Relaxed structures from a DFT study of a vacancy of Ge next to a vacancy of Si in SiGe (F-43m)

They can include metastable forms and reference structures, such as a clean host or a free molecule. Learned potentials proposed many of the starting structures, and made any amorphous part.

A periodic cell (127 Ge and 127 Si atoms, charge -1, net moment 1 μB), relaxed in r2SCAN:
254
Lattice="-11.0935 11.0935 11.0935 11.0935 -11.0935 11.0935 11.0935 11.0935 -11.0935" pbc="T T T"
Si 9.707 6.931 -6.933
Si 6.935 9.705 -6.937
Ge 13.873 5.555 -5.543
Ge 11.093 8.318 -5.546
Ge 8.322 11.094 -5.545
Si 9.714 4.163 -4.157
Si 6.932 6.931 -4.163
Si 12.482 6.937 -4.156
Si 9.712 9.706 -4.153
Si 6.933 12.487 -4.165
Si 15.256 4.171 -4.149
Ge 13.873 2.776 -2.765
Ge 5.545 5.54 -2.78
Ge 11.093 5.549 -2.771
Ge 2.78 8.317 -2.782
Ge 8.315 8.318 -2.777
Ge 13.858 8.314 -2.76
Ge 5.548 11.097 -2.779
Si 15.259 1.39 -1.379
Si 6.932 4.156 -1.389
Si 12.482 4.163 -1.383
Si 4.162 6.93 -1.39
Si 9.698 6.931 -1.389
Si 1.398 9.705 -1.394
Si 6.933 9.709 -1.389
Si 4.162 12.491 -1.398
Ge 19.414 0 0
Ge 5.546 2.765 -0.005
Ge 11.092 2.774 -0.002
Ge 16.639 2.782 0.008
Ge 2.78 5.538 -0.003
Ge 8.315 5.543 -0.002
Ge 13.858 5.56 -0.006
Ge 0.026 8.31 -0.01
Ge 5.549 8.318 -0.002
Ge 11.084 8.31 -0.01
Ge 2.779 11.098 -0.006
Ge 8.321 11.094 0
Ge 5.549 13.887 -0.021
Ge 2.773 16.643 -0.01
Si 1.382 1.389 1.385
Si 6.935 1.383 1.385
Si 12.48 1.391 1.388
Si 18.028 1.391 1.389
Si 4.164 4.153 1.387
Si 9.711 4.167 1.386
Si 15.251 4.18 1.385
Si 1.398 6.925 1.385
Si 6.933 6.931 1.389
Si 12.503 6.974 1.386
Si -1.361 9.688 1.368
Si 4.163 9.706 1.386
Si 9.711 9.705 1.386
Si 1.391 12.477 1.388
Si 6.933 12.489 1.376
Si 4.162 15.26 1.38
Si 1.378 18.016 1.385
Si -1.384 20.798 1.384
Ge 8.32 -2.773 2.773
Ge -0.001 0 2.774
Ge 5.543 -0.001 2.774
Ge 11.092 0.001 2.774
Ge 16.637 0.001 2.773
Ge -2.774 2.782 2.778
Ge 2.768 2.776 2.775
Ge 8.322 2.775 2.774
Ge 13.868 2.784 2.771
Ge 5.548 5.541 2.777
Ge -0.013 5.563 2.772
Ge 11.106 5.566 2.764
Ge 2.779 8.314 2.778
Ge 8.321 8.32 2.774
Ge 0.001 11.092 2.772
Ge 5.549 11.094 2.774
Ge -2.798 13.807 2.801
Ge 2.779 13.868 2.769
Ge -0.014 16.619 2.776
Ge 2.766 19.409 2.774
Si -1.414 6.968 4.144
Si 4.165 -4.153 4.164
Si 9.706 -4.163 4.162
Si 1.387 -1.385 4.164
Si 6.934 -1.384 4.165
Si 12.476 -1.388 4.163
Si -1.385 1.39 4.164
Si 4.156 1.387 4.167
Si 9.709 1.391 4.164
Si 15.249 1.393 4.161
Si 1.378 4.166 4.165
Si 6.933 4.155 4.167
Si 12.487 4.183 4.155
Si 4.162 6.921 4.172
Si 9.713 6.936 4.161
Si 1.391 9.707 4.157
Si 6.933 9.696 4.169
Si -1.346 12.503 4.184
Si 4.163 12.482 4.162
Si 9.701 12.475 4.155
Si -4.154 15.241 4.173
Si 1.402 15.261 4.162
Ge 16.64 -2.778 5.539
Ge 11.097 2.785 5.549
Ge 16.64 2.785 5.541
Ge -2.782 5.57 5.531
Ge 13.887 5.604 5.502
Ge -0.007 8.324 5.537
Ge 11.116 8.334 5.52
Ge -2.796 11.12 5.488
Ge 2.779 11.089 5.549
Ge -2.771 16.637 5.548
Ge 8.314 -5.541 5.553
Ge 5.546 -2.765 5.556
Ge 11.085 -2.773 5.554
Ge 2.775 -0.003 5.558
Ge 8.319 0.005 5.555
Ge 13.861 0.002 5.55
Ge 0.004 2.775 5.558
Ge 5.547 2.767 5.559
Ge 2.775 5.532 5.565
Ge 8.323 5.542 5.553
Ge 5.549 8.298 5.568
Ge 8.317 11.092 5.55
Ge 0.032 13.881 5.561
Ge 5.546 13.873 5.553
Si -4.179 7.027 6.832
Si 9.702 -6.933 6.934
Si 6.929 -4.153 6.949
Si 12.479 -4.164 6.93
Si 15.257 -1.387 6.926
Si 12.471 1.391 6.941
Si -1.393 4.174 6.927
Si 9.7 4.153 6.948
Si 15.25 4.192 6.905
Si 1.381 6.932 6.933
Si 12.484 6.943 6.917
Si -1.411 9.718 6.896
Si 4.163 9.7 6.939
Si 9.713 9.701 6.924
Si -4.155 12.493 6.919
Si 1.402 12.482 6.941
Si 6.931 12.481 6.938
Si 4.157 -1.388 6.954
Si 9.693 -1.387 6.95
Si 1.394 1.382 6.956
Si 6.923 1.375 6.953
Si 4.157 4.131 6.966
Si 6.932 6.897 6.967
Ge 8.314 -8.314 8.326
Ge 5.537 -5.527 8.341
Ge 11.09 -5.547 8.32
Ge 0.013 -0.01 8.34
Ge 11.079 -0.001 8.339
Ge -2.77 2.779 8.316
Ge 8.311 2.757 8.344
Ge 13.868 2.791 8.307
Ge 0.003 5.54 8.323
Ge 11.097 5.549 8.314
Ge -5.544 5.602 8.261
Ge -2.784 8.332 8.291
Ge 2.774 8.311 8.323
Ge 8.324 8.31 8.322
Ge -5.546 11.099 8.299
Ge -0.013 11.095 8.3
Ge 5.547 11.092 8.326
Ge -2.772 13.867 8.316
Ge 8.299 -2.764 8.353
Ge 5.546 -0.012 8.352
Ge 2.794 2.728 8.378
Ge 5.55 5.487 8.376
Si 9.707 -9.705 9.703
Si 6.929 -6.919 9.714
Si 12.479 -6.937 9.703
Si 9.705 -4.156 9.711
Si 4.169 -4.12 9.747
Si 1.412 -1.386 9.749
Si -1.38 1.387 9.709
Si 9.676 1.369 9.744
Si 1.391 4.143 9.717
Si -4.161 4.193 9.671
Si 12.474 4.159 9.706
Si -6.935 6.943 9.689
Si -1.393 6.938 9.69
Si 4.159 6.916 9.717
Si 9.7 6.916 9.712
Si -4.165 9.712 9.693
Si 1.378 9.705 9.696
Si 6.935 9.702 9.709
Si -6.934 12.475 9.697
Si -1.387 12.481 9.704
Si 6.88 -1.411 9.774
Si 4.146 1.29 9.806
Si 6.914 4.058 9.801
Ge 11.086 -8.313 11.094
Ge 8.299 -5.514 11.103
Ge 0.023 2.746 11.108
Ge 11.086 2.763 11.098
Ge -2.77 5.548 11.084
Ge 2.786 5.519 11.105
Ge 8.309 5.517 11.106
Ge -5.547 8.323 11.085
Ge -0.001 8.314 11.087
Ge 5.547 8.311 11.096
Ge 11.093 8.313 11.087
Ge -8.324 11.093 11.087
Ge -2.773 11.089 11.088
Ge 2.767 11.094 11.089
Ge 5.378 -2.647 11.219
Ge 2.873 -0.192 11.245
Ge 8.281 -0.025 11.151
Ge 5.557 2.596 11.256
Si 9.694 -6.917 12.48
Si 6.88 -4.093 12.455
Si 1.433 1.329 12.474
Si 4.164 4.114 12.503
Si 9.681 4.121 12.492
Si -1.38 4.15 12.475
Si -4.158 6.935 12.475
Si 1.389 6.92 12.478
Si 6.929 6.92 12.486
Si -6.939 9.704 12.478
Si -1.385 9.704 12.478
Si 4.155 9.704 12.478
Si 6.871 1.1 12.79
Ge 2.868 -2.626 13.68
Ge 8.285 -2.72 13.841
Ge 5.546 -5.515 13.855
Ge 0.002 0.002 13.868
Ge 2.789 2.722 13.885
Ge -2.777 2.777 13.866
Ge 0.001 5.537 13.867
Ge 5.547 5.525 13.872
Ge -5.547 5.552 13.865
Ge 2.769 8.314 13.867
Ge 8.321 8.314 13.862
Si 6.879 -1.085 14.968
Si 6.923 -6.915 15.242
Si 4.146 -4.063 15.159
Si 1.431 -1.391 15.198
Si 4.261 1.312 15.171
Si 4.16 6.924 15.249
Si 1.39 4.137 15.25
Si -4.163 4.164 15.255
Ge 5.558 -2.611 16.463
Ge 2.794 0.02 16.585
Ge -0.009 2.771 16.637
Ge 5.53 2.751 16.617
Ge 2.769 5.536 16.634
Si 4.165 -1.363 17.98
Si 1.392 1.383 18.002
Si 4.157 4.15 18.017
Ge 2.786 -2.761 19.385
Ge 0.003 0 19.402
Ge 2.769 2.766 19.402
Si 1.389 -1.389 20.786

A periodic cell (127 Ge and 127 Si atoms, charge -1, net moment 3 μB), relaxed in r2SCAN:
254
Lattice="-11.0935 11.0935 11.0935 11.0935 -11.0935 11.0935 11.0935 11.0935 -11.0935" pbc="T T T"
Si 6.935 9.705 -6.937
Ge 13.875 5.555 -5.544
Ge 11.093 8.318 -5.547
Ge 8.323 11.093 -5.546
Si 9.715 4.162 -4.158
Si 15.257 4.167 -4.153
Si 6.932 6.931 -4.164
Si 12.482 6.936 -4.157
Si 9.712 9.706 -4.154
Si 6.934 12.488 -4.166
Ge 13.875 2.776 -2.765
Ge 5.545 5.544 -2.776
Ge 11.093 5.548 -2.772
Ge 8.315 8.318 -2.779
Ge 13.855 8.318 -2.761
Ge 5.548 11.097 -2.78
Si 15.26 1.39 -1.379
Si 6.932 4.156 -1.39
Si 12.482 4.163 -1.384
Si 4.162 6.932 -1.388
Si 9.696 6.93 -1.39
Si 1.398 9.706 -1.395
Si 6.933 9.709 -1.39
Si 4.163 12.492 -1.4
Ge 19.412 0 0.003
Ge 5.546 2.765 -0.004
Ge 11.093 2.774 -0.002
Ge 16.64 2.782 0.008
Ge 2.78 5.538 -0.002
Ge 8.315 5.542 -0.002
Ge 13.855 5.56 -0.003
Ge 0.027 8.308 -0.012
Ge 5.549 8.319 -0.001
Ge 11.08 8.308 -0.013
Ge 2.781 11.098 -0.007
Ge 8.32 11.093 -0.002
Ge -0.004 13.858 0.003
Ge 5.55 13.888 -0.023
Ge 2.774 16.643 -0.01
Si 1.385 1.387 1.385
Si 6.935 1.383 1.385
Si 12.481 1.391 1.388
Si 18.027 1.391 1.391
Si 4.164 4.152 1.387
Si 9.712 4.166 1.386
Si 15.251 4.18 1.385
Si 1.398 6.925 1.386
Si 6.933 6.93 1.389
Si 12.5 6.977 1.388
Si -1.353 9.688 1.367
Si 4.164 9.706 1.386
Si 9.709 9.704 1.384
Si 1.394 12.478 1.387
Si 6.933 12.489 1.375
Si 4.164 15.26 1.379
Si 1.379 18.017 1.385
Si -1.384 20.798 1.384
Ge 8.318 -2.771 2.773
Ge 0 0 2.774
Ge 5.542 0 2.774
Ge 11.093 0.001 2.773
Ge 16.636 0.001 2.774
Ge -2.774 2.782 2.778
Ge 2.768 2.776 2.776
Ge 8.323 2.774 2.773
Ge 13.869 2.785 2.771
Ge 5.548 5.54 2.777
Ge -0.014 5.565 2.774
Ge 11.105 5.566 2.763
Ge 2.781 8.313 2.778
Ge 8.32 8.319 2.773
Ge 0.006 11.092 2.772
Ge 5.55 11.094 2.774
Ge -2.791 13.806 2.797
Ge 2.781 13.869 2.769
Ge -0.012 16.621 2.774
Ge 2.768 19.409 2.774
Si -1.415 6.973 4.144
Si 4.166 -4.152 4.163
Si 9.704 -4.16 4.161
Si 1.388 -1.385 4.164
Si 6.933 -1.382 4.165
Si 12.479 -1.388 4.16
Si -1.384 1.391 4.164
Si 4.155 1.387 4.167
Si 9.71 1.391 4.164
Si 15.249 1.394 4.161
Si 1.378 4.168 4.165
Si 6.934 4.154 4.167
Si 12.488 4.184 4.154
Si 4.163 6.92 4.172
Si 9.711 6.934 4.161
Si 1.394 9.707 4.158
Si 6.933 9.696 4.169
Si -1.341 12.504 4.183
Si 4.164 12.481 4.161
Si 9.701 12.476 4.156
Si -4.149 15.241 4.166
Si 1.403 15.262 4.161
Si -1.386 18.024 4.16
Ge 16.64 -2.778 5.538
Ge 13.861 0.003 5.55
Ge 11.098 2.785 5.548
Ge 16.641 2.786 5.539
Ge -2.782 5.572 5.53
Ge 13.89 5.609 5.495
Ge -0.004 8.324 5.538
Ge 11.115 8.332 5.518
Ge -2.791 11.118 5.485
Ge 2.781 11.089 5.549
Ge 8.317 11.091 5.55
Ge -2.77 16.637 5.547
Ge 8.315 -5.541 5.552
Ge 5.546 -2.765 5.556
Ge 11.089 -2.772 5.55
Ge 2.775 -0.003 5.558
Ge 8.32 0.005 5.555
Ge 0.005 2.774 5.559
Ge 5.547 2.766 5.559
Ge 2.776 5.53 5.566
Ge 8.323 5.541 5.554
Ge 5.55 8.298 5.568
Ge 0.035 13.882 5.561
Ge 5.548 13.87 5.55
Si -4.181 7.03 6.829
Si 9.701 -6.932 6.934
Si 6.931 -4.153 6.945
Si 12.48 -4.164 6.93
Si 9.7 -1.387 6.944
Si 15.257 -1.386 6.925
Si 12.471 1.392 6.941
Si -1.393 4.174 6.925
Si 9.7 4.152 6.948
Si 15.251 4.195 6.901
Si 1.383 6.93 6.933
Si 12.485 6.942 6.914
Si -1.408 9.718 6.896
Si 4.164 9.699 6.94
Si 9.714 9.699 6.923
Si -4.15 12.486 6.921
Si 1.403 12.481 6.942
Si 6.932 12.48 6.937
Si 4.158 -1.389 6.954
Si 1.394 1.381 6.957
Si 6.924 1.374 6.954
Si 4.158 4.127 6.968
Si 6.931 6.895 6.967
Ge 8.314 -8.315 8.326
Ge 5.54 -5.532 8.334
Ge 11.092 -5.548 8.319
Ge 8.307 -2.765 8.343
Ge 13.874 -2.775 8.311
Ge 0.011 -0.011 8.34
Ge 11.079 0.001 8.339
Ge -2.771 2.78 8.314
Ge 8.312 2.757 8.345
Ge 13.87 2.793 8.303
Ge 0.004 5.539 8.322
Ge 11.098 5.549 8.312
Ge -5.543 5.604 8.258
Ge -2.783 8.331 8.289
Ge 2.774 8.31 8.323
Ge 8.324 8.309 8.32
Ge -5.546 11.098 8.3
Ge -0.012 11.095 8.301
Ge 5.548 11.091 8.326
Ge 11.09 11.093 8.315
Ge -2.77 13.867 8.316
Ge 5.545 -0.012 8.354
Ge 2.797 2.722 8.383
Ge 5.55 5.485 8.378
Si 9.704 -9.706 9.707
Si 6.931 -6.921 9.713
Si 12.48 -6.937 9.703
Si 9.707 -4.159 9.707
Si 4.162 -4.133 9.733
Si -1.382 1.387 9.707
Si 9.678 1.37 9.746
Si 1.391 4.141 9.715
Si -4.162 4.194 9.669
Si 12.476 4.159 9.704
Si -6.934 6.943 9.688
Si -1.393 6.937 9.688
Si 4.159 6.915 9.716
Si 9.7 6.915 9.711
Si -4.163 9.711 9.693
Si 1.379 9.705 9.697
Si 6.936 9.701 9.708
Si -6.933 12.475 9.698
Si -1.386 12.48 9.704
Si 1.408 -1.385 9.751
Si 6.899 -1.408 9.759
Si 4.143 1.28 9.817
Si 6.913 4.055 9.803
Ge 11.089 -8.316 11.094
Ge 8.306 -5.524 11.101
Ge 0.022 2.744 11.106
Ge -2.769 5.547 11.082
Ge 2.786 5.518 11.104
Ge 8.31 5.516 11.104
Ge -5.546 8.321 11.084
Ge 0 8.313 11.086
Ge 5.548 8.31 11.095
Ge 11.093 8.312 11.087
Ge -8.323 11.09 11.087
Ge -2.773 11.089 11.087
Ge 2.768 11.094 11.089
Ge 5.427 -2.69 11.175
Ge 8.287 -0.024 11.156
Ge 2.873 -0.214 11.26
Ge 5.56 2.589 11.26
Si 9.7 -6.922 12.479
Si 6.898 -4.107 12.458
Si 1.429 1.319 12.466
Si -1.379 4.149 12.472
Si 4.168 4.114 12.5
Si 9.685 4.123 12.491
Si -4.157 6.934 12.474
Si 1.389 6.919 12.476
Si 6.93 6.919 12.484
Si -6.936 9.703 12.477
Si -1.384 9.704 12.477
Si 4.157 9.704 12.476
Si 6.882 1.093 12.793
Ge 2.87 -2.608 13.656
Ge 8.287 -2.711 13.842
Ge 5.545 -5.513 13.855
Ge -0.003 0.002 13.868
Ge 2.769 2.738 13.872
Ge -2.776 2.776 13.864
Ge -0.004 5.542 13.866
Ge 5.548 5.526 13.871
Ge -5.546 5.552 13.864
Ge 2.771 8.314 13.864
Ge 8.32 8.314 13.862
Si 6.882 -1.075 14.96
Si 4.144 -4.051 15.148
Si 6.924 -6.913 15.241
Si 1.427 -1.4 15.187
Si 4.192 1.374 15.24
Si 4.16 6.924 15.248
Si 1.383 4.145 15.251
Si -4.161 4.164 15.253
Ge 5.56 -2.607 16.456
Ge 2.77 0.006 16.605
Ge -0.011 2.772 16.639
Ge 5.545 2.768 16.635
Ge 2.769 5.538 16.633
Si 4.168 -1.367 17.981
Si 1.383 1.384 18.012
Si 4.156 4.157 18.024
Ge 2.786 -2.763 19.385
Ge 2.769 2.767 19.405
Si 1.389 -1.39 20.786

A periodic cell (127 Ge and 127 Si atoms, charge -1, net moment 3 μB), relaxed in HSE06:
254
Lattice="-11.1025 11.1025 11.1025 11.1025 -11.1025 11.1025 11.1025 11.1025 -11.1025" pbc="T T T"
Ge 11.101 8.326 -5.551
Ge 8.328 11.103 -5.551
Ge 13.887 5.562 -5.548
Si 9.724 4.166 -4.161
Si 15.269 4.171 -4.156
Si 6.936 6.937 -4.168
Si 12.49 6.942 -4.161
Si 9.718 9.715 -4.158
Si 6.938 12.499 -4.17
Ge 13.887 2.779 -2.765
Ge 5.549 5.55 -2.777
Ge 11.101 5.554 -2.773
Ge 8.32 8.325 -2.781
Ge 13.862 8.326 -2.763
Ge 5.552 11.107 -2.783
Si 15.272 1.391 -1.378
Si 20.812 1.39 -1.386
Si 6.936 4.159 -1.39
Si 12.49 4.166 -1.385
Si 4.164 6.939 -1.388
Si 9.7 6.935 -1.392
Si 1.402 9.715 -1.397
Si 6.937 9.718 -1.391
Si 4.166 12.505 -1.403
Ge 19.426 0 0.004
Ge 5.55 2.766 -0.004
Ge 11.101 2.776 -0.001
Ge 16.653 2.786 0.011
Ge 2.783 5.541 -0.001
Ge 8.32 5.545 -0.002
Ge 13.862 5.564 -0.001
Ge 0.034 8.312 -0.015
Ge 5.553 8.327 0
Ge 11.084 8.314 -0.013
Ge 2.785 11.109 -0.007
Ge 8.325 11.104 -0.002
Ge -0.004 13.87 0.005
Ge 5.555 13.903 -0.026
Ge 2.776 16.658 -0.011
Si 1.385 1.388 1.387
Si 6.94 1.383 1.387
Si 12.49 1.393 1.39
Si 18.041 1.393 1.394
Si 4.167 4.155 1.389
Si 9.718 4.169 1.388
Si 15.263 4.185 1.387
Si 1.402 6.93 1.388
Si 6.937 6.936 1.391
Si 12.504 6.982 1.388
Si -1.343 9.692 1.366
Si 4.167 9.715 1.388
Si 9.714 9.713 1.386
Si 1.397 12.49 1.388
Si 6.937 12.501 1.375
Si 4.168 15.274 1.379
Si 1.379 18.031 1.386
Si -1.386 20.815 1.385
Ge 8.324 -2.771 2.776
Ge -0.001 0 2.777
Ge 5.545 0.001 2.777
Ge 11.101 0.002 2.776
Ge 16.647 0.002 2.777
Ge -2.777 2.786 2.782
Ge 2.768 2.779 2.779
Ge 8.328 2.776 2.776
Ge 13.879 2.789 2.774
Ge 5.552 5.544 2.781
Ge -0.015 5.572 2.777
Ge 11.111 5.571 2.766
Ge 2.785 8.32 2.782
Ge 8.325 8.325 2.777
Ge 0.011 11.102 2.775
Ge 5.555 11.104 2.777
Ge 11.097 11.104 2.777
Ge -2.79 13.813 2.81
Ge 2.785 13.882 2.771
Ge -0.014 16.633 2.778
Ge 2.769 19.425 2.776
Si -1.418 6.982 4.147
Si 4.17 -4.154 4.167
Si 9.71 -4.162 4.165
Si 1.388 -1.386 4.168
Si 6.938 -1.382 4.169
Si 12.488 -1.389 4.164
Si 18.043 -1.389 4.159
Si -1.386 1.393 4.169
Si 4.157 1.389 4.172
Si 9.717 1.393 4.169
Si 15.26 1.396 4.165
Si 1.377 4.173 4.169
Si 6.938 4.156 4.173
Si 12.497 4.19 4.159
Si 4.166 6.924 4.178
Si 9.716 6.939 4.166
Si 1.397 9.715 4.163
Si 6.937 9.702 4.175
Si -1.331 12.518 4.191
Si 4.168 12.492 4.165
Si 9.705 12.487 4.16
Si -4.154 15.254 4.172
Si 1.407 15.277 4.164
Si -1.388 18.039 4.163
Ge 16.653 -2.78 5.542
Ge 16.653 2.79 5.544
Ge -2.786 5.581 5.534
Ge 13.903 5.62 5.497
Ge -0.004 8.331 5.543
Ge 11.124 8.34 5.521
Ge -2.79 11.137 5.486
Ge 8.319 -5.544 5.558
Ge 5.55 -2.765 5.561
Ge 11.096 -2.773 5.556
Ge 2.776 -0.002 5.564
Ge 8.326 0.006 5.562
Ge 13.871 0.004 5.555
Ge 0.004 2.778 5.565
Ge 5.551 2.768 5.566
Ge 11.107 2.789 5.554
Ge 2.779 5.534 5.574
Ge 8.328 5.544 5.561
Ge 5.555 8.301 5.577
Ge 2.785 11.098 5.555
Ge 8.322 11.1 5.556
Ge -5.554 13.879 5.552
Ge 0.042 13.897 5.57
Ge 5.552 13.883 5.556
Ge -2.772 16.65 5.552
Si -4.187 7.052 6.819
Si 9.706 -6.937 6.941
Si 15.258 -6.938 6.94
Si 12.489 -4.166 6.936
Si 15.27 -1.387 6.93
Si 12.48 1.394 6.948
Si -1.396 4.181 6.93
Si 15.262 4.202 6.904
Si 1.383 6.937 6.939
Si 12.493 6.949 6.919
Si -1.412 9.728 6.898
Si 4.168 9.706 6.947
Si 9.72 9.706 6.929
Si -4.154 12.499 6.927
Si 6.937 12.491 6.945
Si 6.935 -4.155 6.953
Si 4.16 -1.389 6.961
Si 9.706 -1.387 6.952
Si 1.394 1.383 6.966
Si 6.928 1.376 6.962
Si 4.159 4.128 6.978
Si 9.706 4.155 6.957
Si 6.935 6.895 6.98
Si 1.407 12.491 6.95
Ge 8.319 -8.321 8.334
Ge 11.1 -5.552 8.326
Ge 5.542 -5.535 8.343
Ge 13.886 -2.777 8.317
Ge 0.009 -0.01 8.347
Ge 11.087 0.001 8.348
Ge -2.774 2.785 8.32
Ge 13.881 2.798 8.309
Ge 0.004 5.544 8.33
Ge -5.548 5.619 8.256
Ge 11.106 5.554 8.319
Ge -2.788 8.34 8.292
Ge 2.777 8.316 8.331
Ge 8.33 8.314 8.329
Ge -5.551 11.108 8.305
Ge -0.014 11.104 8.306
Ge 5.552 11.1 8.334
Ge 11.095 11.102 8.323
Ge -2.772 13.879 8.324
Ge 8.312 -2.767 8.352
Ge 5.548 -0.011 8.364
Ge 2.801 2.721 8.396
Ge 8.317 2.758 8.357
Ge 5.554 5.48 8.395
Si 6.935 -6.926 9.723
Si 12.489 -6.942 9.713
Si 9.716 -4.162 9.716
Si 4.158 -4.138 9.74
Si -1.386 1.391 9.715
Si 1.391 4.143 9.724
Si -4.167 4.204 9.67
Si 12.486 4.163 9.712
Si -1.396 6.944 9.694
Si 4.162 6.918 9.727
Si 9.706 6.918 9.72
Si -6.941 6.951 9.694
Si -4.168 9.72 9.699
Si 1.379 9.713 9.704
Si 6.941 9.708 9.717
Si -6.941 12.485 9.705
Si -1.388 12.49 9.713
Si 1.402 -1.387 9.758
Si 6.902 -1.41 9.769
Si 4.142 1.272 9.832
Si 9.684 1.371 9.758
Si 6.915 4.043 9.828
Ge 11.096 -8.322 11.105
Ge 8.312 -5.526 11.111
Ge 0.021 2.745 11.116
Ge 2.789 5.518 11.115
Ge 8.315 5.517 11.116
Ge -2.773 5.553 11.09
Ge -5.552 8.329 11.092
Ge -0.001 8.32 11.094
Ge 5.551 8.317 11.105
Ge 11.101 8.318 11.095
Ge -8.331 11.1 11.096
Ge -2.776 11.098 11.096
Ge 2.769 11.103 11.098
Ge 5.423 -2.692 11.186
Ge 8.298 -0.033 11.17
Ge 2.874 -0.229 11.276
Ge 5.56 2.566 11.294
Si 9.706 -6.926 12.491
Si 6.902 -4.109 12.468
Si 1.427 1.317 12.475
Si 4.17 4.112 12.516
Si 9.691 4.123 12.503
Si -1.383 4.153 12.482
Si -4.161 6.942 12.483
Si 1.39 6.923 12.487
Si 6.935 6.924 12.495
Si -6.943 9.711 12.487
Si -1.386 9.712 12.488
Si 4.159 9.712 12.487
Si 6.902 1.059 12.838
Ge 2.874 -2.602 13.65
Ge 8.298 -2.709 13.845
Ge 5.548 -5.514 13.867
Ge 2.762 2.743 13.884
Ge -2.78 2.78 13.876
Ge -0.008 5.548 13.877
Ge 5.551 5.529 13.884
Ge -5.551 5.558 13.876
Ge 2.771 8.321 13.875
Ge 8.326 8.321 13.873
Si 6.902 -1.041 14.938
Si 4.142 -4.046 15.151
Si 1.427 -1.403 15.196
Si 6.928 -6.916 15.254
Si 4.18 1.389 15.267
Si -4.166 4.169 15.266
Si 1.378 4.151 15.266
Si 4.162 6.93 15.261
Ge 5.56 -2.585 16.444
Ge 2.762 0.006 16.621
Ge 2.769 5.544 16.647
Ge -0.016 2.776 16.654
Si 4.17 -1.362 17.991
Si 1.378 1.387 18.029
Ge 2.789 -2.763 19.397
Ge 2.769 2.769 19.422
Si 1.39 -1.391 20.802
